Relaxed surfaces of Fe2Ga (P4/mmm)

Miller indices refer to the conventional cell with roughly a = 3.7 Å, c = 11.0 Å. A slab's termination, or an adsorbate's site, needn't be the most stable one. Unless it was free, the lattice is the bulk crystal's, which may come from another functional.

A (001) slab (32 Fe and 16 Ga atoms), relaxed in r2SCAN:
48
Lattice="5.1728 0 0 0 5.1728 0 0 0 36.4778" pbc="T T F"
Ga 0 0 7.256
Ga 2.586 0 7.266
Fe 1.301 1.343 9.001
Fe 3.872 1.343 9.001
Fe 1.301 3.83 9.001
Fe 3.872 3.83 9.001
Ga 0 0 10.819
Fe 2.586 0 10.849
Fe 0 2.586 10.839
Ga 2.586 2.586 10.837
Fe 1.289 1.29 12.651
Fe 3.884 1.29 12.651
Fe 1.289 3.883 12.651
Fe 3.884 3.883 12.651
Ga 0 0 14.503
Fe 2.586 0 14.459
Fe 0 2.586 14.454
Ga 2.586 2.586 14.495
Fe 1.293 1.296 16.342
Fe 3.88 1.296 16.342
Fe 1.293 3.877 16.342
Fe 3.88 3.877 16.342
Ga 0 0 18.236
Ga 2.586 0 18.234
Ga 0 2.586 18.244
Ga 2.586 2.586 18.242
Fe 1.294 1.291 20.136
Fe 3.879 1.291 20.136
Fe 1.294 3.882 20.136
Fe 3.879 3.882 20.136
Ga 0 0 21.983
Fe 2.586 0 22.024
Fe 0 2.586 22.019
Ga 2.586 2.586 21.975
Fe 1.298 1.297 23.827
Fe 3.875 1.297 23.827
Fe 1.298 3.876 23.827
Fe 3.875 3.876 23.827
Ga 0 0 25.64
Fe 2.586 0 25.638
Fe 0 2.586 25.629
Ga 2.586 2.586 25.659
Fe 1.286 1.243 27.477
Fe 3.887 1.243 27.477
Fe 1.286 3.93 27.477
Fe 3.887 3.93 27.477
Ga 0 2.586 29.211
Ga 2.586 2.586 29.221

A (001) slab (16 Fe and 8 Ga atoms, net moment 0.4 μB), relaxed in r2SCAN with the first 12 atoms held:
24
Lattice="3.6577 0 0 0 3.6577 0 0 0 34.5725" pbc="T T F"
Ga 0 0 12.587
Fe 1.829 1.829 12.56
Fe 1.829 0 14.428
Fe 0 1.829 14.428
Ga 0 0 16.334
Ga 1.829 1.829 16.334
Fe 1.829 0 18.239
Fe 0 1.829 18.239
Ga 0 0 20.08
Fe 1.829 1.829 20.107
Fe 1.829 0 21.918
Fe 0 1.829 21.918
Fe 1.829 0 7.155
Fe 0 1.829 7.155
Fe 1.829 1.829 8.943
Ga 0 0 8.953
Fe 1.829 0 10.747
Fe 0 1.829 10.747
Ga 0 0 23.739
Fe 1.829 1.829 23.723
Fe 1.829 0 25.565
Fe 0 1.829 25.565
Ga 0 0 27.537
Ga 1.829 1.829 27.493

A (100) slab (48 Fe and 24 Ga atoms), relaxed in r2SCAN with the first 24 atoms held:
72
Lattice="3.6577 0 0 0 22.3378 0 0 0 23.2843" pbc="T T F"
Ga 0 0 10.728
Fe 1.829 1.905 10.728
Ga 0 3.746 10.728
Fe 1.829 5.584 10.728
Ga 0 7.423 10.728
Fe 1.829 9.264 10.728
Ga 0 11.169 10.728
Fe 1.829 13.074 10.728
Ga 0 14.915 10.728
Fe 1.829 16.753 10.728
Ga 0 18.591 10.728
Fe 1.829 20.432 10.728
Ga 1.829 0 12.557
Fe 0 1.905 12.557
Fe 1.829 3.774 12.557
Fe 0 5.584 12.557
Fe 1.829 7.395 12.557
Fe 0 9.264 12.557
Ga 1.829 11.169 12.557
Fe 0 13.074 12.557
Fe 1.829 14.942 12.557
Fe 0 16.753 12.557
Fe 1.829 18.564 12.557
Fe 0 20.432 12.557
Ga 0 0 6.806
Ga 0 11.169 6.806
Ga 0 3.759 7.062
Ga 0 7.41 7.062
Ga 0 14.928 7.062
Ga 0 18.578 7.062
Fe 1.829 1.997 7.199
Fe 1.829 5.584 7.207
Fe 1.829 9.172 7.199
Fe 1.829 13.166 7.199
Fe 1.829 16.753 7.207
Fe 1.829 20.341 7.199
Ga 1.829 0 8.851
Fe 0 1.855 8.9
Fe 1.829 3.771 8.927
Fe 0 5.584 8.949
Fe 1.829 7.398 8.927
Fe 0 9.313 8.9
Ga 1.829 11.169 8.851
Fe 0 13.024 8.9
Fe 1.829 14.94 8.927
Fe 0 16.753 8.949
Fe 1.829 18.567 8.927
Fe 0 20.482 8.9
Fe 1.829 1.859 14.374
Ga 0 3.726 14.364
Fe 1.829 5.584 14.369
Ga 0 7.443 14.364
Fe 1.829 9.31 14.374
Fe 1.829 13.027 14.374
Ga 0 14.895 14.364
Fe 1.829 16.753 14.369
Ga 0 18.612 14.364
Fe 1.829 20.479 14.374
Ga 0 0 14.451
Ga 0 11.169 14.451
Fe 0 1.93 16.113
Fe 0 5.584 16.1
Fe 0 9.238 16.113
Fe 0 13.099 16.113
Fe 0 16.753 16.1
Fe 0 20.407 16.113
Fe 1.829 3.772 16.235
Fe 1.829 7.397 16.235
Fe 1.829 14.941 16.235
Fe 1.829 18.565 16.235
Ga 1.829 0 16.481
Ga 1.829 11.169 16.481

A (110) slab (64 Fe and 32 Ga atoms), relaxed in r2SCAN with the first 36 atoms held:
96
Lattice="5.1728 0 0 0 22.3378 0 0 0 27.072" pbc="T T F"
Fe 1.293 1.905 12.243
Fe 3.88 1.905 12.243
Fe 1.293 5.584 12.243
Fe 3.88 5.584 12.243
Fe 1.293 9.264 12.243
Fe 3.88 9.264 12.243
Fe 1.293 13.074 12.243
Fe 3.88 13.074 12.243
Fe 1.293 16.753 12.243
Fe 3.88 16.753 12.243
Fe 1.293 20.432 12.243
Fe 3.88 20.432 12.243
Ga 0 0 13.536
Ga 2.586 0 13.536
Ga 2.586 3.746 13.536
Fe 0 3.774 13.536
Fe 0 7.395 13.536
Ga 2.586 7.423 13.536
Ga 0 11.169 13.536
Ga 2.586 11.169 13.536
Fe 0 14.942 13.536
Ga 2.586 14.915 13.536
Fe 0 18.564 13.536
Ga 2.586 18.591 13.536
Fe 1.293 1.905 14.829
Fe 3.88 1.905 14.829
Fe 1.293 5.584 14.829
Fe 3.88 5.584 14.829
Fe 1.293 9.264 14.829
Fe 3.88 9.264 14.829
Fe 1.293 13.074 14.829
Fe 3.88 13.074 14.829
Fe 1.293 16.753 14.829
Fe 3.88 16.753 14.829
Fe 1.293 20.432 14.829
Fe 3.88 20.432 14.829
Fe 1.293 20.544 7.354
Fe 3.88 20.544 7.354
Ga 0 0.275 8.2
Ga 2.586 0.287 8.159
Ga 2.586 18.469 8.198
Fe 0 18.677 8.472
Fe 1.342 16.738 9.694
Fe 3.831 16.738 9.694
Fe 1.306 20.484 9.715
Fe 3.867 20.484 9.715
Fe 1.317 1.922 9.774
Fe 3.856 1.922 9.774
Fe 1.337 13.027 9.876
Fe 3.836 13.027 9.876
Ga 0 11.011 10.729
Ga 0 3.858 10.808
Ga 2.586 10.945 10.778
Ga 0 0.025 10.905
Ga 2.586 -0.002 10.941
Ga 0 14.928 10.863
Fe 2.586 14.937 10.93
Fe 2.586 18.57 10.909
Fe 2.586 3.811 10.971
Fe 2.586 7.247 11.022
Ga 0 7.439 10.987
Ga 0 18.59 10.972
Ga 0 3.749 16.087
Fe 2.586 3.752 16.135
Ga 0 7.42 16.131
Fe 2.586 7.394 16.139
Ga 0 14.877 16.083
Fe 2.586 14.905 16.073
Fe 2.586 18.571 16.085
Ga 0 11.232 16.212
Ga 2.586 11.217 16.18
Ga 0 18.7 16.273
Ga 2.586 22.183 16.299
Ga 0 22.198 16.355
Fe 1.299 1.879 17.269
Fe 3.874 1.879 17.269
Fe 1.32 16.73 17.281
Fe 3.852 16.73 17.281
Fe 1.302 5.557 17.396
Fe 3.87 5.557 17.396
Fe 1.298 9.313 17.362
Fe 3.875 9.313 17.362
Fe 1.334 13.128 17.48
Fe 3.839 13.128 17.48
Fe 0 3.704 18.606
Fe 0 14.819 18.626
Fe 0 7.428 18.708
Ga 2.586 15.047 18.68
Ga 2.586 3.495 18.837
Ga 2.586 7.441 18.793
Ga 0 11.503 18.95
Ga 2.586 11.375 18.969
Fe 1.241 9.369 19.741
Fe 3.931 9.369 19.741
Fe 1.28 5.51 19.786
Fe 3.893 5.51 19.786

A (101) slab (48 Fe and 24 Ga atoms), relaxed in r2SCAN with the first 32 atoms held:
72
Lattice="3.6577 0 0 0 23.5051 0 0 0 25.1202" pbc="T T F"
Fe 0 1.241 10.546
Ga 0 7.054 10.525
Fe 0 12.994 10.546
Ga 0 18.807 10.525
Fe 1.829 3.017 11.127
Fe 1.829 8.804 11.098
Fe 1.829 14.769 11.127
Fe 1.829 20.556 11.098
Fe 0 4.738 11.691
Ga 0 10.614 11.691
Fe 0 16.49 11.691
Ga 0 22.367 11.691
Fe 1.829 0.672 12.284
Fe 1.829 6.459 12.255
Fe 1.829 12.425 12.284
Fe 1.829 18.211 12.255
Fe 0 8.234 12.836
Fe 0 19.987 12.836
Ga 0 2.422 12.857
Ga 0 14.174 12.857
Fe 1.829 4.169 13.429
Ga 1.829 10.045 13.429
Fe 1.829 15.921 13.429
Ga 1.829 21.798 13.429
Fe 0 0.103 14.022
Ga 0 5.916 14.001
Fe 0 11.856 14.022
Ga 0 17.668 14.001
Fe 1.829 1.879 14.604
Fe 1.829 7.665 14.574
Fe 1.829 13.631 14.604
Fe 1.829 19.418 14.574
Fe 0 2.321 7.321
Fe 0 14.074 7.321
Fe 1.829 4.126 7.711
Fe 1.829 15.878 7.711
Ga 0 11.653 7.976
Ga 0 23.406 7.976
Fe 0 5.842 8.316
Fe 0 17.595 8.316
Fe 1.829 7.619 8.727
Fe 1.829 19.371 8.727
Fe 1.829 1.736 8.861
Fe 1.829 13.488 8.861
Ga 0 3.545 9.442
Fe 0 9.314 9.383
Ga 0 15.297 9.442
Fe 0 21.067 9.383
Ga 1.829 11.132 9.826
Ga 1.829 22.885 9.826
Fe 1.829 5.307 9.968
Fe 1.829 17.059 9.968
Fe 0 3.609 15.117
Fe 0 15.361 15.117
Ga 0 9.567 15.363
Ga 0 21.32 15.363
Fe 1.829 5.328 15.664
Fe 1.829 11.423 15.746
Fe 1.829 17.081 15.664
Fe 1.829 23.175 15.746
Fe 0 7.172 16.26
Fe 0 18.924 16.26
Ga 0 1.3 16.385
Ga 0 13.053 16.385
Fe 1.829 3.102 16.77
Fe 1.829 14.855 16.77
Ga 1.829 8.871 17.083
Ga 1.829 20.624 17.083
Ga 0 4.799 17.456
Ga 0 16.552 17.456
Fe 1.829 6.473 17.741
Fe 1.829 18.225 17.741

A (201) slab (48 Fe and 24 Ga atoms, net moment 0.4 μB), relaxed in r2SCAN with the first 30 atoms held:
72
Lattice="3.6577 0 0 0 22.6352 0 0 0 26.158" pbc="T T F"
Ga 0 3.106 10.977
Fe 1.829 14.45 10.982
Fe 1.829 4.92 11.274
Fe 0 16.238 11.274
Ga 0 6.734 11.571
Fe 1.829 18.025 11.567
Fe 1.829 8.551 11.869
Fe 0 19.868 11.869
Ga 0 10.431 12.177
Ga 1.829 21.749 12.177
Fe 0 0.994 12.484
Fe 1.829 12.311 12.484
Fe 1.829 2.837 12.786
Ga 0 14.128 12.782
Fe 0 4.624 13.079
Fe 1.829 15.942 13.079
Fe 1.829 6.412 13.372
Ga 0 17.756 13.376
Fe 0 8.255 13.674
Fe 1.829 19.573 13.674
Ga 1.829 10.135 13.981
Ga 0 21.453 13.981
Fe 1.829 0.698 14.289
Fe 0 12.016 14.289
Ga 0 2.515 14.587
Fe 1.829 13.859 14.591
Fe 1.829 4.329 14.884
Fe 0 15.647 14.884
Ga 0 6.143 15.181
Fe 1.829 17.434 15.176
Fe 0 13.15 7.348
Fe 1.829 14.99 7.47
Fe 0 16.797 7.801
Fe 1.829 18.619 7.962
Ga 0 10.844 8.34
Ga 1.829 22.393 8.301
Fe 0 20.431 8.351
Fe 0 1.598 8.974
Fe 1.829 12.804 8.963
Fe 1.829 3.441 9.143
Ga 0 14.679 9.259
Fe 1.829 16.526 9.5
Fe 0 5.205 9.558
Fe 1.829 7.014 9.687
Ga 0 18.366 9.792
Fe 0 8.773 10.095
Fe 1.829 20.211 10.083
Ga 1.829 10.621 10.248
Ga 0 22.063 10.309
Fe 1.829 1.251 10.691
Fe 0 12.526 10.701
Fe 1.829 7.994 15.463
Fe 0 19.315 15.491
Ga 1.829 21.141 15.835
Ga 0 9.973 15.961
Fe 0 0.35 16.081
Fe 1.829 11.859 16.056
Fe 1.829 2.252 16.36
Ga 0 13.549 16.455
Fe 0 4.049 16.622
Fe 1.829 15.377 16.605
Fe 1.829 5.845 16.902
Ga 0 17.151 17.03
Fe 0 7.751 17.208
Fe 1.829 18.912 17.158
Fe 1.829 0.219 17.78
Ga 1.829 9.552 17.767
Ga 0 20.825 17.852
Ga 0 1.95 18.192
Fe 1.829 3.795 18.312
Ga 0 5.585 18.746
Fe 1.829 7.284 18.783

A (113) slab with O added as an adsorbate (64 Fe, 32 Ga and 1 O atoms, net moment 0.2 μB), relaxed in RPBE with the first 48 atoms held:
97
Lattice="5.2672 0 0 0 27.316 0 0 0 20.6516" pbc="T T F"
Ga 0 9.095 5.479
Ga 2.634 22.753 5.479
Ga 2.634 4.498 5.622
Ga 2.634 9.091 5.608
Ga 2.634 13.6 5.643
Ga 0 18.156 5.622
Ga 0 22.749 5.608
Ga 0 27.258 5.643
Fe 1.348 2.198 5.94
Fe 3.919 2.198 5.94
Fe 0 4.542 5.907
Fe 1.28 6.763 5.932
Fe 3.987 6.763 5.932
Fe 1.285 15.856 5.94
Fe 3.982 15.856 5.94
Fe 2.634 18.2 5.907
Fe 1.354 20.421 5.932
Fe 3.914 20.421 5.932
Fe 1.319 11.331 6.024
Fe 3.949 11.331 6.024
Fe 0 13.649 5.955
Fe 1.315 24.989 6.024
Fe 3.952 24.989 6.024
Fe 2.634 27.307 5.955
Fe 1.322 5.29 7.944
Fe 3.945 5.29 7.944
Fe 1.311 18.948 7.944
Fe 3.956 18.948 7.944
Fe 1.304 0.718 7.973
Fe 3.964 0.718 7.973
Ga 0 3.007 8.015
Fe 2.634 3.005 7.955
Ga 0 7.628 8.013
Ga 2.634 7.629 7.978
Fe 1.299 9.862 8.027
Fe 3.968 9.862 8.027
Fe 2.634 12.156 8.026
Fe 1.33 14.376 7.973
Fe 3.937 14.376 7.973
Fe 0 16.663 7.955
Ga 2.634 16.665 8.015
Ga 0 21.287 7.978
Ga 2.634 21.286 8.013
Fe 1.335 23.52 8.027
Fe 3.933 23.52 8.027
Fe 0 25.814 8.026
Ga 0 12.13 8.087
Ga 2.634 25.788 8.087
Fe 0 1.462 10.119
Ga 2.634 1.489 10.061
Fe 1.334 3.765 10.115
Fe 3.933 3.765 10.115
Ga 2.634 5.994 10.141
Ga 2.634 10.603 10.137
Ga 0 15.126 10.064
Fe 2.634 15.101 10.12
Fe 1.303 17.386 10.121
Fe 3.964 17.386 10.121
Ga 0 19.61 10.125
Ga 0 5.992 10.175
Fe 1.31 8.328 10.206
Fe 3.957 8.328 10.206
Fe 0 10.606 10.195
Fe 1.33 12.888 10.181
Fe 3.937 12.888 10.181
Ga 2.634 19.621 10.164
Fe 1.303 21.95 10.19
Fe 3.964 21.95 10.19
Ga 0 24.259 10.155
Fe 2.634 24.282 10.245
Fe 1.307 26.539 10.192
Fe 3.96 26.539 10.192
Fe 1.319 2.33 12.119
Fe 3.949 2.33 12.119
Fe 1.32 15.92 12.126
Fe 3.948 15.92 12.126
Fe 1.352 6.862 12.221
Fe 3.915 6.862 12.221
Fe 1.285 11.408 12.212
Fe 3.982 11.408 12.212
Fe 0 13.612 12.206
Fe 1.265 20.47 12.204
Fe 4.002 20.47 12.204
Fe 2.634 27.298 12.174
Fe 2.634 9.071 12.252
Fe 0 22.741 12.299
Ga 0 0.12 12.441
Ga 2.634 22.664 12.388
Fe 1.364 25.092 12.351
Fe 3.903 25.092 12.351
Ga 0 9.118 12.537
Ga 2.634 13.659 12.517
Ga 2.634 18.162 12.536
Ga 0 4.546 12.552
Ga 2.634 4.546 12.679
Ga 0 18.137 12.661
O 0 24.301 13.426

A (113) slab with O added as an adsorbate (64 Fe, 32 Ga and 1 O atoms, net moment 0.3 μB), relaxed in RPBE with the first 48 atoms held:
97
Lattice="5.2672 0 0 0 27.316 0 0 0 20.6516" pbc="T T F"
Ga 0 9.095 5.479
Ga 2.634 22.753 5.479
Ga 2.634 4.498 5.622
Ga 2.634 9.091 5.608
Ga 2.634 13.6 5.643
Ga 0 18.156 5.622
Ga 0 22.749 5.608
Ga 0 27.258 5.643
Fe 1.348 2.198 5.94
Fe 3.919 2.198 5.94
Fe 0 4.542 5.907
Fe 1.28 6.763 5.932
Fe 3.987 6.763 5.932
Fe 1.285 15.856 5.94
Fe 3.982 15.856 5.94
Fe 2.634 18.2 5.907
Fe 1.354 20.421 5.932
Fe 3.914 20.421 5.932
Fe 1.319 11.331 6.024
Fe 3.949 11.331 6.024
Fe 0 13.649 5.955
Fe 1.315 24.989 6.024
Fe 3.952 24.989 6.024
Fe 2.634 27.307 5.955
Fe 1.322 5.29 7.944
Fe 3.945 5.29 7.944
Fe 1.311 18.948 7.944
Fe 3.956 18.948 7.944
Fe 1.304 0.718 7.973
Fe 3.964 0.718 7.973
Ga 0 3.007 8.015
Fe 2.634 3.005 7.955
Ga 0 7.628 8.013
Ga 2.634 7.629 7.978
Fe 1.299 9.862 8.027
Fe 3.968 9.862 8.027
Fe 2.634 12.156 8.026
Fe 1.33 14.376 7.973
Fe 3.937 14.376 7.973
Fe 0 16.663 7.955
Ga 2.634 16.665 8.015
Ga 0 21.287 7.978
Ga 2.634 21.286 8.013
Fe 1.335 23.52 8.027
Fe 3.933 23.52 8.027
Fe 0 25.814 8.026
Ga 0 12.13 8.087
Ga 2.634 25.788 8.087
Fe 0 1.475 10.105
Ga 2.634 1.492 10.073
Fe 1.332 3.771 10.115
Fe 3.936 3.771 10.115
Ga 2.634 5.997 10.141
Ga 2.634 10.605 10.136
Ga 0 15.125 10.064
Fe 2.634 15.101 10.125
Fe 1.299 17.382 10.123
Fe 3.968 17.382 10.123
Ga 0 19.609 10.126
Ga 0 24.245 10.142
Ga 0 5.999 10.181
Fe 1.31 8.332 10.206
Fe 3.957 8.332 10.206
Fe 0 10.608 10.196
Fe 1.33 12.889 10.18
Fe 3.937 12.889 10.18
Ga 2.634 19.612 10.164
Fe 1.317 21.94 10.186
Fe 3.95 21.94 10.186
Fe 2.634 24.249 10.236
Fe 1.302 26.545 10.187
Fe 3.965 26.545 10.187
Fe 1.316 2.35 12.127
Fe 3.951 2.35 12.127
Fe 1.317 15.917 12.13
Fe 3.951 15.917 12.13
Fe 2.634 0.038 12.232
Fe 1.354 6.874 12.225
Fe 3.913 6.874 12.225
Fe 1.287 11.411 12.211
Fe 3.98 11.411 12.211
Fe 0 13.609 12.204
Fe 1.266 20.444 12.204
Fe 4.001 20.444 12.204
Fe 0 22.685 12.208
Fe 2.634 9.076 12.254
Fe 1.278 25.02 12.27
Fe 3.99 25.02 12.27
Ga 0 0.135 12.385
Ga 0 9.126 12.538
Ga 2.634 13.659 12.519
Ga 2.634 18.152 12.54
Ga 2.634 22.633 12.466
Ga 0 4.561 12.565
Ga 2.634 4.564 12.68
Ga 0 18.139 12.682
O 2.634 25.797 13.33

A (113) slab (64 Fe and 32 Ga atoms), relaxed in RPBE with the first 48 atoms held:
96
Lattice="5.2672 0 0 0 27.316 0 0 0 20.6516" pbc="T T F"
Ga 0 9.095 5.479
Ga 2.634 22.753 5.479
Ga 2.634 4.498 5.622
Ga 2.634 9.091 5.608
Ga 2.634 13.6 5.643
Ga 0 18.156 5.622
Ga 0 22.749 5.608
Ga 0 27.258 5.643
Fe 1.348 2.198 5.94
Fe 3.919 2.198 5.94
Fe 0 4.542 5.907
Fe 1.28 6.763 5.932
Fe 3.987 6.763 5.932
Fe 1.285 15.856 5.94
Fe 3.982 15.856 5.94
Fe 2.634 18.2 5.907
Fe 1.354 20.421 5.932
Fe 3.914 20.421 5.932
Fe 1.319 11.331 6.024
Fe 3.949 11.331 6.024
Fe 0 13.649 5.955
Fe 1.315 24.989 6.024
Fe 3.952 24.989 6.024
Fe 2.634 27.307 5.955
Fe 1.322 5.29 7.944
Fe 3.945 5.29 7.944
Fe 1.311 18.948 7.944
Fe 3.956 18.948 7.944
Fe 1.304 0.718 7.973
Fe 3.964 0.718 7.973
Ga 0 3.007 8.015
Fe 2.634 3.005 7.955
Ga 0 7.628 8.013
Ga 2.634 7.629 7.978
Fe 1.299 9.862 8.027
Fe 3.968 9.862 8.027
Fe 2.634 12.156 8.026
Fe 1.33 14.376 7.973
Fe 3.937 14.376 7.973
Fe 0 16.663 7.955
Ga 2.634 16.665 8.015
Ga 0 21.287 7.978
Ga 2.634 21.286 8.013
Fe 1.335 23.52 8.027
Fe 3.933 23.52 8.027
Fe 0 25.814 8.026
Ga 0 12.13 8.087
Ga 2.634 25.788 8.087
Fe 0 1.452 10.126
Ga 2.634 1.478 10.066
Fe 1.335 3.749 10.122
Fe 3.933 3.749 10.122
Ga 2.634 5.982 10.138
Ga 2.634 10.599 10.138
Ga 0 15.13 10.064
Fe 2.634 15.105 10.125
Fe 1.299 17.398 10.123
Fe 3.968 17.398 10.123
Ga 0 19.628 10.138
Ga 0 24.263 10.138
Ga 0 5.981 10.176
Fe 1.31 8.32 10.207
Fe 3.957 8.32 10.207
Fe 0 10.602 10.196
Fe 1.33 12.887 10.18
Fe 3.937 12.887 10.18
Ga 2.634 19.632 10.173
Fe 1.32 21.968 10.206
Fe 3.947 21.968 10.206
Fe 2.634 24.259 10.205
Fe 1.305 26.548 10.18
Fe 3.962 26.548 10.18
Fe 1.315 2.288 12.126
Fe 3.952 2.288 12.126
Fe 1.317 15.93 12.127
Fe 3.95 15.93 12.127
Fe 1.356 6.849 12.22
Fe 3.911 6.849 12.22
Fe 1.285 11.407 12.212
Fe 3.982 11.407 12.212
Fe 0 13.613 12.2
Fe 1.276 20.495 12.215
Fe 3.991 20.495 12.215
Fe 0 22.73 12.234
Fe 1.351 25.075 12.225
Fe 3.917 25.075 12.225
Fe 2.634 27.28 12.198
Fe 2.634 9.061 12.25
Ga 0 0.018 12.51
Ga 0 4.526 12.543
Ga 0 9.111 12.531
Ga 2.634 13.662 12.511
Ga 2.634 18.169 12.545
Ga 2.634 22.761 12.527
Ga 2.634 4.519 12.675
Ga 0 18.169 12.66
